Relaxed structures from a DFT study of CN adsorbed on Ni-terminated δ-Ni2Si(100) (axes b < a < c)

They can include metastable forms and reference structures, such as a clean host or a free molecule. Learned potentials proposed many of the starting structures, and made any amorphous part.

A slab (CNNi48Si24), relaxed in rev-vdW-DF2 with the first 32 atoms held:
74
Lattice="10.2355 0 0 -0.551 10.2207 0 0 0 22.5" pbc="T T F"
Ni 0.311 1.679 6
Ni 7.85 4.234 6
Ni 5.154 6.789 6
Ni 2.457 9.344 6
Ni 4.737 0.949 6.646
Ni 2.041 3.504 6.646
Ni 9.58 6.059 6.646
Ni 6.883 8.614 6.646
Si 9.008 0.055 6.872
Si 6.311 2.61 6.872
Si 3.615 5.165 6.872
Si 0.918 7.72 6.872
Si 2.542 1.332 7.232
Si -0.155 3.887 7.232
Si 7.384 6.443 7.232
Si 4.687 8.998 7.232
Ni 8.507 2.226 7.459
Ni 5.81 4.782 7.459
Ni 3.114 7.337 7.459
Ni 0.417 9.892 7.459
Ni 6.777 0.401 8.104
Ni 4.081 2.956 8.104
Ni 1.384 5.511 8.104
Ni 8.923 8.067 8.104
Ni 0.762 2.154 8.508
Ni 8.3 4.709 8.508
Ni 5.604 7.264 8.508
Ni 2.907 9.819 8.508
Ni 9.268 0.329 9.154
Ni 6.571 2.884 9.154
Ni 3.874 5.439 9.154
Ni 1.178 7.994 9.154
Si 4.99 1.228 9.348
Si 2.301 3.776 9.348
Si 9.846 6.325 9.342
Si 7.134 8.882 9.272
Si 8.732 2.468 9.778
Si 6.033 5.02 9.793
Si 3.338 7.571 9.793
Si 0.646 10.129 9.776
Ni 2.775 1.576 9.938
Ni 0.08 4.133 9.931
Ni 7.623 6.688 9.895
Ni 4.918 9.246 9.907
Ni 4.498 3.395 10.54
Ni 1.799 5.953 10.544
Ni 7.163 0.861 10.556
Ni 9.364 8.471 10.573
Ni 0.356 1.73 11.047
Ni 7.894 4.275 11.033
Ni 2.497 9.389 11.037
Ni 5.184 6.825 11.082
Ni 6.872 8.586 11.469
Ni 4.737 0.909 11.591
Ni 2.03 3.489 11.58
Ni 9.546 6.048 11.584
Si 8.982 0.038 11.942
Ni 8.477 2.22 12.221
Ni 5.788 4.728 12.224
Si 7.362 6.395 12.193
Ni 3.064 7.314 12.23
Si 4.658 8.97 12.221
Ni 0.408 9.866 12.208
Si 2.541 1.321 12.266
Si 6.236 2.506 12.278
Si -0.162 3.88 12.261
Si 3.553 5.1 12.289
Si 0.817 7.639 12.277
Ni 4.046 2.917 12.911
Ni 1.347 5.474 12.909
Ni 6.798 0.263 12.97
Ni 8.808 8.055 12.994
C 7.118 9.437 14.211
N 7.873 8.607 14.62

A slab (CNNi48Si24), relaxed in rev-vdW-DF2 with the first 32 atoms held:
74
Lattice="10.2355 0 0 -0.551 10.2207 0 0 0 22.5" pbc="T T F"
Ni 0.311 1.679 6
Ni 7.85 4.234 6
Ni 5.154 6.789 6
Ni 2.457 9.344 6
Ni 4.737 0.949 6.646
Ni 2.041 3.504 6.646
Ni 9.58 6.059 6.646
Ni 6.883 8.614 6.646
Si 9.008 0.055 6.872
Si 6.311 2.61 6.872
Si 3.615 5.165 6.872
Si 0.918 7.72 6.872
Si 2.542 1.332 7.232
Si -0.155 3.887 7.232
Si 7.384 6.443 7.232
Si 4.687 8.998 7.232
Ni 8.507 2.226 7.459
Ni 5.81 4.782 7.459
Ni 3.114 7.337 7.459
Ni 0.417 9.892 7.459
Ni 6.777 0.401 8.104
Ni 4.081 2.956 8.104
Ni 1.384 5.511 8.104
Ni 8.923 8.067 8.104
Ni 0.762 2.154 8.508
Ni 8.3 4.709 8.508
Ni 5.604 7.264 8.508
Ni 2.907 9.819 8.508
Ni 9.268 0.329 9.154
Ni 6.571 2.884 9.154
Ni 3.874 5.439 9.154
Ni 1.178 7.994 9.154
Si 2.301 3.772 9.321
Si 9.833 6.334 9.321
Si 5.001 1.216 9.356
Si 7.136 8.892 9.356
Si 3.357 7.593 9.744
Si 8.738 2.47 9.788
Si 6.043 5.029 9.786
Si 0.651 10.138 9.786
Ni 2.779 1.576 9.93
Ni 0.091 4.147 9.911
Ni 7.615 6.692 9.93
Ni 4.924 9.247 9.947
Ni 7.197 0.845 10.54
Ni 4.522 3.372 10.528
Ni 9.314 8.53 10.528
Ni 1.857 6.011 10.6
Ni 0.355 1.737 11.042
Ni 7.906 4.281 11.042
Ni 5.106 6.834 11.06
Ni 2.504 9.299 11.06
Ni 4.693 0.913 11.59
Ni 2.005 3.511 11.551
Ni 9.589 6.024 11.551
Ni 6.85 8.568 11.59
Si 3.565 5.121 12.092
Si 0.876 7.668 12.091
Ni 8.48 2.198 12.209
Ni 5.8 4.755 12.192
Ni 0.391 9.881 12.192
Si 2.515 1.336 12.262
Si 6.236 2.529 12.274
Si -0.166 3.875 12.255
Si 7.389 6.416 12.262
Si 4.668 8.977 12.291
Si 8.38 10.195 12.274
Ni 3.104 7.327 12.569
Ni 6.741 0.363 12.898
Ni 4.029 2.955 12.871
Ni 8.925 8.015 12.871
Ni 1.336 5.461 13.025
C 2.536 6.732 14.244
N 1.923 6.086 15.035
